Relaxed point defects in BaKSiTe3 (C2/m)

Each is one defect in a periodic cell, named by the atoms that it adds and removes. Nearby atoms may have rearranged, and its site needn't be the most stable one. Unless it was free, the lattice is the bulk crystal's, which may come from another functional.

Si in place of one Te atom (Ba8K8Si9Te23, charge +2), loosely relaxed in r2SCAN:
48
Lattice="-6.9147 -6.9295 8.7751 -6.9147 6.9295 8.7751 -9.6062 -6.9295 -8.7732" pbc="T T T"
K -11.046 -4.304 -4.224
Te -13.607 -8.942 -2.034
Te -10.034 -6.85 -2.024
Te -13.709 -4.869 -2.014
Te -9.417 -1.998 -2.009
Si -12.408 -6.88 -1.183
Ba -8.2 -4.613 0.037
Ba -16.542 -4.505 0.035
Ba -12.294 -2.421 0.016
Si -15.579 -12.274 0.052
Ba -16.436 -8.966 0.057
Ba -4.153 -2.269 0.162
Si -16.679 -0.311 0.987
Si -12.375 -6.897 1.189
Si -8.274 0.022 1.205
Te -10.7 -0.045 1.939
Te -11.219 -9.011 1.972
Te -14.733 -6.8 2.103
Te -11.055 -4.928 2.063
Te -7.072 -2.013 2.088
Te -15.158 -1.947 2.086
Te -2.308 0.078 2.184
K -9.875 2.267 4.263
K -5.493 -4.328 4.405
K -17.807 -2.47 4.446
K -9.722 -2.397 4.398
K -13.601 -9.191 4.529
K -13.624 -4.383 4.463
Te -8.518 4.553 6.347
Te -16.253 -4.792 6.751
Te -8.63 0.032 6.758
Te -12.704 -6.853 6.872
Te -12.214 -2.023 6.876
Te -12.232 2.08 6.869
Te -21.337 -6.963 7.029
Te -8.05 -5.025 7.136
Si -15.119 -6.878 7.619
Si -10.987 0.032 7.682
Ba -19.106 -4.567 8.628
Ba -15.145 -2.168 8.834
Ba -11.112 -4.551 9
Si -10.938 0.046 10.054
Te -14.057 -4.829 10.847
Te -9.703 -2.007 10.908
Te -13.309 0.043 10.923
Te -9.719 2.092 10.904
K -12.502 -2.631 13.098
Si -14.259 -0.583 16.25

Si in place of one Te atom (Ba8K8Si9Te23, charge +4), relaxed in r2SCAN:
48
Lattice="-6.9147 -6.9295 8.7751 -6.9147 6.9295 8.7751 -9.6062 -6.9295 -8.7732" pbc="T T T"
Si -9.619 -6.934 -7.569
K -11.003 -4.521 -4.453
Te -13.715 -8.891 -2.137
Te -13.553 -4.823 -2.095
Te -10.009 -6.979 -2.03
Te -9.749 -2.079 -2.04
Si -12.414 -6.914 -1.246
Ba -16.458 -9.185 -0.007
Ba -8.325 -4.663 -0.036
Ba -12.536 -2.369 0.085
Ba -3.952 -2.42 0.117
Si -7.563 -0.022 0.74
Si -12.469 -6.921 1.12
Te -15.289 -11.825 2.014
Te -11.27 -8.977 1.953
Te -14.805 -6.869 2.041
Te -11.189 -4.927 1.976
Te -15.41 -2.118 1.986
Te -2.41 0.026 2.022
Te -7.365 -1.934 2.375
Te -7.317 1.86 2.407
Si -9.011 -0.019 3.552
K -13.994 -9.457 4.313
K -13.966 -4.324 4.309
K -17.995 -2.424 4.335
K -5.297 -4.609 4.384
K -9.92 3.224 4.523
K -9.907 -3.252 4.564
Te -8.677 -0.039 6.242
Te -12.369 -2.087 6.716
Te -12.324 2.106 6.715
Te -21.001 -6.977 6.8
Te -8.007 -4.854 6.78
Te -16.557 -4.769 6.77
Te -8.116 4.931 6.757
Te -13.036 -6.984 7.364
Si -11.114 -0.004 7.359
Si -15.716 -6.92 7.558
Ba -6.832 2.259 8.591
Ba -19.491 -4.484 8.678
Ba -10.863 -4.567 8.78
Ba -15.216 -2.245 8.858
Si -10.881 -0.006 9.762
Te -13.258 0.059 10.628
Te -9.733 -2.04 10.691
Te -9.599 1.945 10.685
K -12.285 -2.337 13.145
Si -13.774 0.002 16.403

Si in place of one Te atom (Ba8K8Si9Te23, charge -4), loosely relaxed in r2SCAN:
48
Lattice="-6.9147 -6.9295 8.7751 -6.9147 6.9295 8.7751 -9.6062 -6.9295 -8.7732" pbc="T T T"
Si -9.586 -6.929 -7.54
K -10.975 -4.337 -4.365
Te -13.505 -9.043 -1.954
Te -9.987 -6.93 -2.03
Te -9.552 -2.03 -2.03
Te -13.497 -4.807 -1.943
Si -12.36 -6.929 -1.157
Ba -16.46 -9.218 -0.008
Ba -16.46 -4.634 -0.003
Ba -8.271 -4.567 0.045
Ba -4.21 -2.284 0.04
Ba -12.278 -2.182 0.164
Si -12.339 -6.932 1.229
Si -8.655 0.003 1.362
Te -7.046 -2.038 2.043
Si -10.782 0.008 2.041
Te -15.282 -11.806 2.068
Te -11.156 -9.006 2.082
Te -14.723 -6.931 2.09
Te -11.151 -4.862 2.088
Te -15.281 -2.048 2.076
Te -2.349 0.005 2.109
K -5.576 -4.429 4.285
K -17.893 -2.585 4.409
K -9.73 -2.12 4.444
K -9.727 2.127 4.444
K -13.747 -9.39 4.49
K -13.75 -4.472 4.49
Te -21.088 -6.94 6.748
Te -16.467 -4.893 6.749
Te -8.055 0.004 6.74
Te -12.831 -6.934 6.799
Te -8.148 -4.876 6.797
Te -12.469 -2.29 6.838
Te -12.464 2.289 6.839
Te -8.154 4.878 6.799
Si -10.972 0 7.043
Si -15.247 -6.928 7.756
Ba -11.124 -4.648 8.807
Ba -15.183 -2.365 8.828
Ba -19.2 -4.743 8.926
Si -10.97 -0.002 9.549
Te -9.789 -2.029 10.677
Te -13.314 0.002 10.656
Te -9.789 2.024 10.681
Te -13.951 -4.897 10.825
K -12.493 -2.503 13.059
Si -13.848 0 16.401

Si in place of one Te atom (Ba8K8Si9Te23, charge +1, atomic moments summing to 0.5 μB), relaxed in r2SCAN:
48
Lattice="-6.9147 -6.9295 8.7751 -6.9147 6.9295 8.7751 -9.6062 -6.9295 -8.7732" pbc="T T T"
K -11.072 -4.411 -4.293
Te -13.584 -8.939 -1.989
Te -10.025 -6.843 -1.99
Te -13.705 -4.874 -2
Te -9.378 -2.024 -2.018
Si -12.403 -6.872 -1.149
Ba -12.325 -2.331 -0.056
Si -15.577 -12.24 0.045
Ba -16.466 -8.967 0.048
Ba -8.24 -4.593 0.102
Ba -16.544 -4.513 0.066
Ba -4.174 -2.297 0.06
Si -16.67 -0.328 0.806
Si -12.358 -6.866 1.225
Si -8.24 0.014 1.211
Te -15.171 -1.946 2.02
Te -10.654 -0.091 1.963
Te -11.105 -8.905 2.051
Te -14.716 -6.845 2.137
Te -11.131 -4.821 2.057
Te -7.01 -2.005 2.096
Te -2.303 -0.019 2.078
K -9.886 2.225 4.269
K -13.705 -4.325 4.435
K -17.82 -2.457 4.431
K -9.641 -2.452 4.446
K -13.558 -9.203 4.546
K -5.481 -4.389 4.481
Te -8.587 4.38 6.415
Te -12.715 -6.798 6.837
Te -16.313 -4.816 6.773
Te -8.671 0.036 6.78
Te -12.351 1.998 6.842
Te -12.191 -2.084 6.872
Te -21.111 -6.799 7.07
Te -8.049 -4.914 7.16
Si -15.117 -6.881 7.618
Si -11.033 0.009 7.679
Ba -19.107 -4.51 8.762
Ba -15.113 -2.2 8.804
Ba -11.066 -4.586 9.016
Si -10.981 0.038 10.055
Te -14.038 -4.824 10.852
Te -9.737 -1.994 10.936
Te -13.354 0.031 10.924
Te -9.779 2.101 10.878
K -12.542 -2.528 13.207
Si -14.215 -0.578 16.021

Si in place of one Te atom (Ba8K8Si9Te23, charge +3, atomic moments summing to 0.5 μB), loosely relaxed in r2SCAN:
48
Lattice="-6.9147 -6.9295 8.7751 -6.9147 6.9295 8.7751 -9.6062 -6.9295 -8.7732" pbc="T T T"
Si -9.635 -6.934 -7.561
K -10.965 -4.449 -4.406
Te -13.731 -8.892 -2.145
Te -13.601 -4.821 -2.095
Te -10.041 -6.968 -2.007
Te -9.58 -2.035 -1.895
Si -12.449 -6.906 -1.243
Ba -8.335 -4.673 0.026
Ba -12.515 -2.342 0.013
Ba -4.077 -2.334 0.117
Si -7.044 -0.002 0.724
Si -12.518 -6.921 1.122
Te -11.319 -8.985 1.942
Te -15.291 -11.81 1.967
Te -14.864 -6.883 2.014
Te -11.246 -4.912 1.966
Te -15.374 -2.103 1.971
Te -2.4 0.017 2.092
Te -7.325 -1.949 2.441
Te -7.325 1.908 2.503
Si -8.944 -0.018 3.419
K -14.006 -9.459 4.318
K -13.969 -4.383 4.338
K -5.408 -4.556 4.383
K -17.936 -2.49 4.374
K -9.983 3.178 4.55
K -9.966 -3.179 4.571
Te -8.706 -0.031 6.283
Te -12.803 -6.98 6.71
Te -21.096 -6.967 6.775
Te -8.122 -4.869 6.798
Te -12.396 -2.093 6.769
Te -12.362 2.094 6.767
Te -8.2 4.922 6.785
Te -16.415 -4.836 6.901
Si -11.116 -0.009 7.385
Si -15.251 -6.928 7.543
Ba -19.467 -4.508 8.616
Ba -6.909 2.276 8.603
Ba -6.931 -2.258 8.722
Ba -10.992 -4.657 8.801
Ba -15.239 -2.242 8.896
Si -10.914 -0.011 9.786
Te -9.79 -2.074 10.688
Te -13.287 0.043 10.671
Te -9.685 1.987 10.687
K -12.368 -2.384 13.156
Si -13.862 0 16.409

Si in place of one Te atom (Ba8K8Si9Te23, charge -3, atomic moments summing to 0.5 μB), loosely relaxed in r2SCAN:
48
Lattice="-6.9147 -6.9295 8.7751 -6.9147 6.9295 8.7751 -9.6062 -6.9295 -8.7732" pbc="T T T"
Si -9.593 -6.927 -7.566
K -10.978 -4.379 -4.339
Te -9.984 -6.932 -2.02
Te -9.522 -2.047 -2.038
Te -13.545 -9.023 -1.947
Te -13.541 -4.825 -1.945
Si -12.365 -6.926 -1.161
Ba -16.49 -9.21 -0.018
Ba -16.488 -4.643 -0.018
Ba -8.24 -4.569 0.029
Ba -4.184 -2.282 0.016
Ba -12.281 -2.173 0.139
Si -12.334 -6.929 1.218
Si -8.632 0.001 1.334
Te -15.303 -11.792 2.036
Te -15.305 -2.063 2.037
Te -7.006 -2.038 2.01
Si -10.755 0.006 2.024
Te -11.14 -9.002 2.054
Te -14.726 -6.931 2.064
Te -11.137 -4.861 2.059
Te -2.355 0.003 2.086
K -5.566 -4.391 4.319
K -9.701 -2.237 4.309
K -9.698 2.244 4.309
K -17.896 -2.551 4.433
K -13.746 -9.411 4.462
K -13.747 -4.449 4.464
Te -21.079 -6.931 6.739
Te -16.434 -4.878 6.738
Te -12.815 -6.932 6.772
Te -8.146 -4.869 6.783
Te -12.353 -2.177 6.801
Te -8.436 0.005 6.766
Te -12.351 2.177 6.801
Te -8.154 4.872 6.779
Si -11.016 0.001 7.392
Si -15.233 -6.929 7.732
Ba -11.1 -4.648 8.786
Ba -15.15 -2.364 8.808
Ba -19.2 -4.756 8.902
Si -10.996 -0.001 9.809
Te -13.914 -4.899 10.79
Te -9.784 -2.044 10.75
Te -13.357 0 10.762
Te -9.782 2.041 10.752
K -12.483 -2.544 13.094
Si -13.841 -0.002 16.377

Te in place of one K atom (Ba8K7Si8Te25, charge +1), loosely relaxed in r2SCAN:
48
Lattice="-6.9147 -6.9295 8.7751 -6.9147 6.9295 8.7751 -9.6062 -6.9295 -8.7732" pbc="T T T"
Si -9.501 -6.914 -7.524
Te -11.271 -4.858 -4.597
Te -13.178 -5.065 -2.522
Te -9.479 -2.01 -2.108
Te -13.633 -9.05 -1.987
Te -9.801 -7.362 -2.028
Si -12.148 -7.153 -1.273
Ba -8.311 -4.726 -0.226
Ba -12.341 -2.28 -0.171
Ba -4.302 -2.276 -0.071
Ba -16.561 -9.162 0.063
Si -12.302 -6.89 1.089
Si -8.267 -0.087 1.216
Te -14.697 -6.791 1.873
Te -11.136 -4.813 1.873
Te -15.236 -2.08 1.944
Te -7.14 -2.217 1.953
Te -10.663 -0.073 2.038
Te -15.361 -11.753 2.149
Te -11.165 -8.92 2.078
Te -2.276 -0.003 2.315
K -13.819 -9.257 4.371
K -13.771 -4.359 4.412
K -5.56 -4.353 4.403
K -17.856 -2.802 4.449
K -9.712 -2.553 4.399
K -9.67 2.467 4.355
Te -12.277 2.097 6.643
Te -8.696 -0.006 6.696
Te -21.143 -6.84 6.816
Te -12.811 -6.799 6.772
Te -12.311 -2.039 6.845
Te -8.22 4.965 6.819
Te -16.414 -4.846 6.915
Te -8.208 -4.813 6.867
Si -15.194 -6.927 7.623
Si -11.082 0.055 7.552
Ba -7.026 2.331 8.71
Ba -19.327 -4.614 8.906
Ba -11.051 -4.548 8.918
Ba -15.084 -2.405 9.033
Si -11.061 0.12 9.908
Te -9.83 2.197 10.718
Te -9.851 -1.867 10.823
Te -13.423 0.154 10.801
Te -13.871 -5.064 10.955
K -12.429 -2.334 13.15
Si -13.909 0.071 16.433

Te in place of one K atom (Ba8K7Si8Te25, charge +3), loosely relaxed in r2SCAN:
48
Lattice="-6.9147 -6.9295 8.7751 -6.9147 6.9295 8.7751 -9.6062 -6.9295 -8.7732" pbc="T T T"
Si -9.588 -6.899 -7.418
Te -11.019 -4.776 -4.404
Te -10.061 -6.735 -2.471
Te -13.471 -4.843 -2.486
Te -13.595 -8.967 -2.057
Te -9.489 -2.176 -2.121
Si -12.414 -6.889 -1.364
Ba -12.398 -2.238 -0.138
Ba -8.217 -4.675 -0.022
Ba -4.28 -2.446 0.015
Ba -16.512 -9.165 0.117
Si -12.273 -6.772 1.014
Si -8.324 -0.087 1.14
Te -11.024 -8.809 1.803
Te -14.637 -6.778 1.86
Te -11.128 -4.733 1.871
Te -7.088 -2.11 2.003
Te -15.297 -2.032 2.046
Te -10.695 -0.053 2.001
Te -15.474 -11.773 2.495
Te -2.336 0.151 2.461
K -13.642 -9.246 4.322
K -13.676 -4.449 4.397
K -5.62 -4.443 4.371
K -17.899 -2.859 4.384
K -9.642 -2.485 4.382
K -9.662 2.394 4.382
Te -16.425 -4.953 6.734
Te -12.804 -6.979 6.756
Te -12.188 -2.137 6.77
Te -8.609 -0.044 6.758
Te -12.249 1.928 6.771
Te -21.18 -6.775 6.908
Te -8.185 -4.735 6.897
Te -8.277 5.061 6.967
Si -15.201 -7.017 7.527
Si -10.979 -0.096 7.625
Si -7.023 -6.765 7.753
Ba -15.012 -2.42 8.739
Ba -6.992 2.36 8.727
Ba -11.085 -4.704 8.809
Ba -19.211 -4.575 8.805
Si -11.01 -0.09 10.013
Te -13.995 -4.977 10.762
Te -13.406 -0.039 10.784
Te -9.776 1.968 10.808
Te -9.809 -2.184 10.883
K -12.579 -2.313 13.219

Te in place of one K atom (Ba8K7Si8Te25, charge -1), loosely relaxed in r2SCAN:
48
Lattice="-6.9147 -6.9295 8.7751 -6.9147 6.9295 8.7751 -9.6062 -6.9295 -8.7732" pbc="T T T"
Si -9.576 -6.962 -7.612
Te -12.126 -3.816 -3.449
Te -9.983 -7.041 -2.057
Te -9.398 -1.892 -2.06
Te -13.827 -5.373 -2.027
Te -13.513 -9.257 -1.918
Si -12.271 -7.226 -1.127
Ba -12.38 -2.402 -0.338
Ba -8.286 -4.578 -0.166
Ba -4.107 -2.228 -0.222
Ba -16.495 -9.284 0.013
Si -12.311 -7.032 1.219
Si -8.176 -0.008 1.169
Te -11.146 -4.9 1.896
Te -15.174 -2.065 1.922
Te -6.921 -2.075 1.908
Te -15.32 -11.842 2.022
Te -14.715 -6.944 1.995
Te -10.558 -0.214 1.993
Te -2.334 -0.143 1.987
Te -11.125 -9.058 2.152
K -13.899 -9.461 4.349
K -13.775 -4.344 4.337
K -5.566 -4.361 4.36
K -9.604 -2.601 4.375
K -17.853 -2.52 4.354
K -9.644 2.389 4.359
Te -12.292 2.028 6.63
Te -21.077 -6.796 6.693
Te -12.715 -6.739 6.69
Te -8.647 -0.016 6.712
Te -8.032 4.835 6.686
Te -8.226 -4.903 6.786
Te -16.367 -4.777 6.82
Te -12.228 -2.099 6.824
Si -11.045 0.017 7.532
Si -15.081 -6.821 7.582
Ba -6.995 2.304 8.846
Ba -19.254 -4.803 8.925
Ba -15.147 -2.28 8.857
Ba -10.984 -4.595 8.988
Si -11.019 0.111 9.889
Te -13.41 0.13 10.726
Te -9.9 2.225 10.712
Te -9.738 -1.85 10.758
Te -13.935 -4.88 10.88
K -12.376 -2.311 13.057
Si -13.82 0.009 16.345

Te in place of one K atom (Ba8K7Si8Te25, charge +2, atomic moments summing to 0.6 μB), loosely relaxed in r2SCAN:
48
Lattice="-6.9147 -6.9295 8.7751 -6.9147 6.9295 8.7751 -9.6062 -6.9295 -8.7732" pbc="T T T"
Si -9.721 -7.048 -7.47
Te -8.779 -4.963 -6.221
Te -11.009 -4.852 -4.321
Te -10.157 -6.796 -2.435
Te -13.575 -4.838 -2.278
Te -9.461 -1.992 -2.121
Te -13.656 -8.995 -2.004
Si -12.503 -6.903 -1.292
Ba -8.218 -4.58 -0.096
Ba -4.219 -2.399 -0.082
Ba -12.352 -2.231 -0.121
Ba -16.549 -9.185 0.169
Si -12.302 -6.826 1.076
Si -8.263 -0.008 1.174
Te -11.056 -8.869 1.86
Te -14.664 -6.817 1.937
Te -11.101 -4.785 1.872
Te -15.251 -2.075 2.004
Te -7.035 -2.064 1.969
Te -10.643 -0.029 2.026
Te -2.484 -0.238 2.184
K -17.919 -2.84 4.343
K -13.675 -9.267 4.367
K -13.692 -4.397 4.384
K -5.575 -4.389 4.359
K -9.617 -2.514 4.374
K -9.629 2.422 4.406
Te -12.263 1.93 6.704
Te -12.775 -6.875 6.751
Te -16.378 -4.834 6.777
Te -12.184 -2.157 6.789
Te -8.617 -0.072 6.752
Te -8.196 4.993 6.824
Te -21.136 -6.789 6.869
Te -8.154 -4.774 6.904
Si -15.154 -6.912 7.576
Si -10.999 -0.082 7.595
Si -6.987 -6.834 7.703
Ba -6.918 2.332 8.674
Ba -19.186 -4.599 8.784
Ba -14.996 -2.348 8.802
Ba -11.029 -4.691 8.895
Si -11.011 -0.039 9.968
Te -9.768 2.02 10.728
Te -13.951 -4.901 10.832
Te -13.405 0.067 10.768
Te -9.823 -2.087 10.899
K -12.512 -2.323 13.167

Te in place of one K atom (Ba8K7Si8Te25, charge -2, atomic moments summing to 0.5 μB), loosely relaxed in r2SCAN:
48
Lattice="-6.9147 -6.9295 8.7751 -6.9147 6.9295 8.7751 -9.6062 -6.9295 -8.7732" pbc="T T T"
Si -9.559 -6.951 -7.622
Te -11.855 -3.766 -3.527
Te -9.431 -1.844 -2.108
Te -10.077 -7.086 -1.958
Te -14.011 -5.426 -1.976
Te -13.494 -9.34 -1.949
Si -12.441 -7.204 -1.131
Ba -12.408 -2.486 -0.465
Ba -8.367 -4.557 -0.231
Ba -4.087 -2.242 -0.208
Ba -16.445 -9.188 -0.031
Ba -16.566 -4.647 0.113
Si -12.399 -7.044 1.226
Si -8.162 -0.002 1.172
Te -11.188 -4.913 1.878
Te -6.926 -2.097 1.891
Te -15.141 -2.038 1.92
Te -15.327 -11.802 1.967
Te -10.548 -0.228 1.989
Te -2.314 -0.145 1.985
Te -11.172 -9.071 2.139
Te -14.756 -6.962 2.144
K -5.566 -4.365 4.342
K -9.657 2.418 4.341
K -13.918 -9.515 4.372
K -13.747 -4.35 4.366
K -9.604 -2.599 4.375
K -17.815 -2.5 4.366
Te -12.321 2.049 6.618
Te -21.08 -6.799 6.67
Te -12.662 -6.725 6.734
Te -8.666 0.029 6.694
Te -8.017 4.828 6.689
Te -8.214 -4.877 6.804
Te -16.325 -4.749 6.841
Te -12.231 -2.099 6.83
Si -11.06 0.036 7.519
Si -15.051 -6.817 7.588
Ba -19.235 -4.84 8.912
Ba -15.166 -2.265 8.886
Ba -10.955 -4.571 9.025
Si -11.017 0.115 9.875
Te -9.712 -1.826 10.748
Te -13.406 0.125 10.723
Te -9.899 2.226 10.719
Te -13.924 -4.873 10.904
K -12.241 -2.409 13.106
Si -13.818 0.013 16.335

Te in place of one Ba atom (Ba7K8Si8Te25, charge -2), loosely relaxed in r2SCAN:
48
Lattice="-6.9147 -6.9295 8.7751 -6.9147 6.9295 8.7751 -9.6062 -6.9295 -8.7732" pbc="T T T"
Te -8.147 -5.282 -6.547
K -10.931 -4.34 -4.423
Te -9.965 -6.821 -1.976
Te -13.687 -8.756 -1.938
Te -9.529 -1.96 -1.942
Te -13.533 -4.733 -1.829
Si -12.341 -6.837 -1.084
Ba -3.95 -2.123 -0.126
Ba -8.199 -4.523 0.025
Ba -16.509 -5.355 0.197
Ba -12.455 -2.169 0.188
Si -8.17 0.147 1.16
Si -12.289 -6.857 1.307
Si -16.43 -0.216 1.309
Te -10.577 0.285 1.944
Te -15.458 -2.447 2.039
Te -6.946 -1.913 1.954
Te -11.052 -8.935 2.095
Te -11.024 -4.791 2.097
Te -2.311 0.037 2.073
Te -14.548 -6.971 2.341
K -9.851 -2.211 4.183
K -9.544 2.601 4.386
K -13.761 -9.493 4.463
K -13.743 -4.324 4.468
K -5.686 -4.287 4.478
K -17.998 -2.413 4.495
Te -8.555 -6.094 6.375
Te -8.807 0.019 6.632
Te -12.807 -6.806 6.742
Te -21.046 -6.892 6.776
Te -16.468 -4.782 6.777
Te -8.132 -3.38 6.815
Te -12.425 -1.904 6.768
Te -12.258 2.2 6.778
Te -7.715 4.248 7.015
Si -15.189 -6.817 7.576
Si -11.106 0.088 7.602
Ba -10.786 -4.427 8.689
Ba -19.505 -4.392 8.782
Ba -15.175 -2.244 8.815
Si -11.075 0.08 9.99
Te -13.775 -4.778 10.743
Te -9.739 -1.864 10.798
Te -9.946 2.21 10.774
Te -13.463 0.076 10.855
K -12.304 -2.442 13.134
Si -13.73 -0.437 16.482

Te in place of one Ba atom (Ba7K8Si8Te25, charge -1, atomic moments summing to 0.6 μB), relaxed in r2SCAN:
48
Lattice="-6.9147 -6.9295 8.7751 -6.9147 6.9295 8.7751 -9.6062 -6.9295 -8.7732" pbc="T T T"
Si -9.607 -6.985 -7.557
K -10.984 -4.374 -4.403
Te -13.554 -8.85 -2.012
Te -9.916 -6.85 -2.025
Te -9.445 -1.994 -1.979
Te -13.546 -4.807 -1.902
Si -12.297 -6.889 -1.146
Ba -8.194 -4.577 0.004
Ba -4.078 -2.2 -0.041
Ba -12.362 -2.232 0.054
Ba -16.464 -5.08 0.176
Si -12.281 -6.896 1.243
Si -8.203 0.09 1.191
Te -15.492 -11.723 1.795
Te -11.043 -4.821 2.044
Te -15.305 -2.145 1.997
Te -7.009 -1.98 2.017
Te -10.602 0.148 2.005
Te -11.043 -8.953 2.081
Te -2.37 -0.061 2.084
Te -14.584 -7.003 2.185
K -9.766 -2.393 4.277
K -13.73 -9.444 4.423
K -13.769 -4.402 4.406
K -17.879 -2.49 4.45
K -9.58 2.533 4.356
K -5.626 -4.262 4.542
Te -8.529 -5.722 6.378
Te -21.07 -6.916 6.746
Te -8.774 -0.095 6.726
Te -12.771 -6.797 6.784
Te -16.454 -4.824 6.818
Te -12.348 -2.036 6.8
Te -12.2 2.09 6.759
Te -7.95 4.474 6.886
Te -7.915 -3.111 7.309
Si -15.158 -6.846 7.601
Si -11.125 -0.014 7.68
Ba -19.452 -4.456 8.795
Ba -10.825 -4.473 8.849
Ba -15.157 -2.272 8.826
Si -11.069 0.035 10.064
Te -13.826 -4.833 10.797
Te -9.914 2.17 10.791
Te -9.761 -1.895 10.916
Te -13.462 0.076 10.892
K -12.365 -2.488 13.163
Si -13.786 -0.309 16.411

Te in place of one Si atom (Ba8K8Si7Te25, charge -2), relaxed in r2SCAN:
48
Lattice="-6.9147 -6.9295 8.7751 -6.9147 6.9295 8.7751 -9.6062 -6.9295 -8.7732" pbc="T T T"
Te -10.303 -7.69 -7.397
K -10.908 -4.531 -4.582
Te -10.01 -6.903 -2.109
Te -13.643 -4.918 -2.059
Te -9.435 -2.038 -2.114
Te -13.55 -9.043 -2.007
Si -12.383 -6.94 -1.226
Ba -8.156 -4.615 -0.119
Ba -12.261 -2.393 -0.077
Ba -16.409 -9.231 0.132
Ba -16.475 -4.362 0.088
Ba -3.961 -2.14 0.1
Si -12.303 -6.91 1.145
Si -8.249 -0.031 1.163
Te -11.058 -8.952 1.96
Te -14.671 -6.811 1.977
Te -10.967 -4.921 1.963
Te -7.037 -2.1 1.966
Te -10.614 -0.097 2.031
Te -15.102 -11.45 2.148
Te -14.73 -2.29 2.146
Te -3.362 0.286 2.348
K -13.704 -9.317 4.306
K -9.708 2.423 4.307
K -13.656 -4.522 4.407
K -17.842 -2.485 4.355
K -9.595 -2.479 4.416
K -5.515 -4.514 4.468
Te -8.275 4.819 6.416
Te -12.299 -1.869 6.687
Te -12.78 -6.918 6.765
Te -16.432 -4.883 6.774
Te -8.601 0.052 6.777
Te -12.146 2.213 6.801
Te -21.244 -7.053 6.913
Te -8.194 -4.905 6.877
Si -15.173 -6.924 7.567
Si -10.987 0.111 7.581
Ba -11.137 -4.484 8.734
Ba -15.195 -2.258 8.702
Ba -19.426 -4.707 8.945
Si -11 0.054 9.951
Te -14.051 -4.826 10.723
Te -9.795 -1.993 10.773
Te -13.388 0.013 10.785
Te -9.807 2.099 10.835
K -12.382 -2.594 13.103
Si -14.076 -0.18 16.373

Te in place of one Si atom (Ba8K8Si7Te25, charge -4), loosely relaxed in r2SCAN:
48
Lattice="-6.9147 -6.9295 8.7751 -6.9147 6.9295 8.7751 -9.6062 -6.9295 -8.7732" pbc="T T T"
K -10.957 -4.562 -4.491
Te -13.549 -9.002 -2.007
Te -9.992 -6.904 -1.986
Te -13.584 -4.864 -1.963
Te -9.471 -2.08 -1.896
Si -12.385 -6.928 -1.163
Ba -16.452 -9.656 0.003
Ba -16.472 -4.628 0.125
Ba -8.259 -4.606 0.06
Ba -12.634 -2.184 0.136
Ba -4.053 -2.168 0.23
Si -12.362 -6.946 1.202
Si -8.309 -0.007 1.296
Te -14.738 -7.083 1.97
Te -11.131 -4.88 1.985
Te -11.033 -8.913 2.083
Te -7.119 -2.075 2.135
Te -10.689 0.006 2.133
Te -15.073 -11.567 2.341
Te -15.17 -2.503 2.255
Te -2.994 0.105 2.336
K -17.87 -2.218 4.22
K -13.765 -4.64 4.388
K -9.81 -2.46 4.397
K -13.743 -9.369 4.473
K -9.744 2.48 4.508
K -5.411 -4.583 4.564
Te -19.894 -7.022 6.18
Te -8.751 -4.814 6.584
Te -12.329 -2.011 6.835
Te -8.655 -0.072 6.796
Te -8.325 4.708 6.751
Te -12.821 -6.957 6.889
Te -16.31 -4.834 6.86
Te -12.25 2.096 6.92
Si -11.028 -0.002 7.639
Si -15.209 -6.941 7.699
Te -21.965 -6.425 8.043
Ba -15.172 -2.259 8.804
Ba -19.304 -4.597 8.906
Ba -11.157 -4.654 9.013
Si -10.972 0.002 10
Te -9.731 -2.038 10.812
Te -13.365 -0.01 10.821
Te -14.129 -4.81 10.908
Te -9.794 2.057 10.856
K -12.381 -2.449 13.269
Si -14.158 0.059 14.916

Te in place of one Si atom (Ba8K8Si7Te25, charge -6), relaxed in r2SCAN:
48
Lattice="-6.9147 -6.9295 8.7751 -6.9147 6.9295 8.7751 -9.6062 -6.9295 -8.7732" pbc="T T T"
K -10.837 -4.511 -4.463
Te -13.643 -9.033 -1.96
Te -10.03 -6.942 -2.003
Te -13.602 -4.893 -1.95
Te -9.458 -2.091 -1.89
Si -12.424 -6.961 -1.16
Ba -8.257 -4.626 0.038
Ba -3.734 -1.986 0.037
Ba -16.518 -4.811 0.123
Ba -12.959 -2.044 0.079
Ba -16.432 -9.963 0.167
Si -12.37 -6.956 1.196
Si -8.293 -0.029 1.258
Te -11.217 -4.811 1.896
Te -11.018 -8.933 1.998
Te -14.718 -7.132 2.013
Te -7.028 -2.078 2.02
Te -10.677 -0.031 2.084
Te -15.377 -2.659 2.329
Te -3.109 0.273 2.385
Te -14.706 -11.404 2.782
K -18.076 -2.19 4.217
K -13.782 -4.633 4.39
K -9.784 -2.464 4.368
K -5.61 -4.541 4.482
K -9.696 2.454 4.479
K -13.5 -9.103 4.638
Te -20.082 -7.144 6.006
Te -8.67 -4.746 6.489
Te -12.433 -1.877 6.749
Te -7.95 4.515 6.675
Te -16.425 -4.887 6.81
Te -8.689 -0.129 6.785
Te -12.814 -6.793 6.949
Te -12.19 2.217 6.949
Si -11.045 0.055 7.612
Si -15.24 -6.935 7.674
Ba -15.219 -2.334 8.736
Te -22.516 -6.37 8.8
Ba -19.508 -4.809 8.811
Ba -11.034 -4.506 8.842
Si -11.01 0.036 9.972
Te -14.102 -4.822 10.817
Te -9.7 -1.968 10.764
Te -13.408 -0.076 10.789
Te -9.908 2.149 10.789
K -12.289 -2.64 13.106
Si -13.384 -0.048 15.155
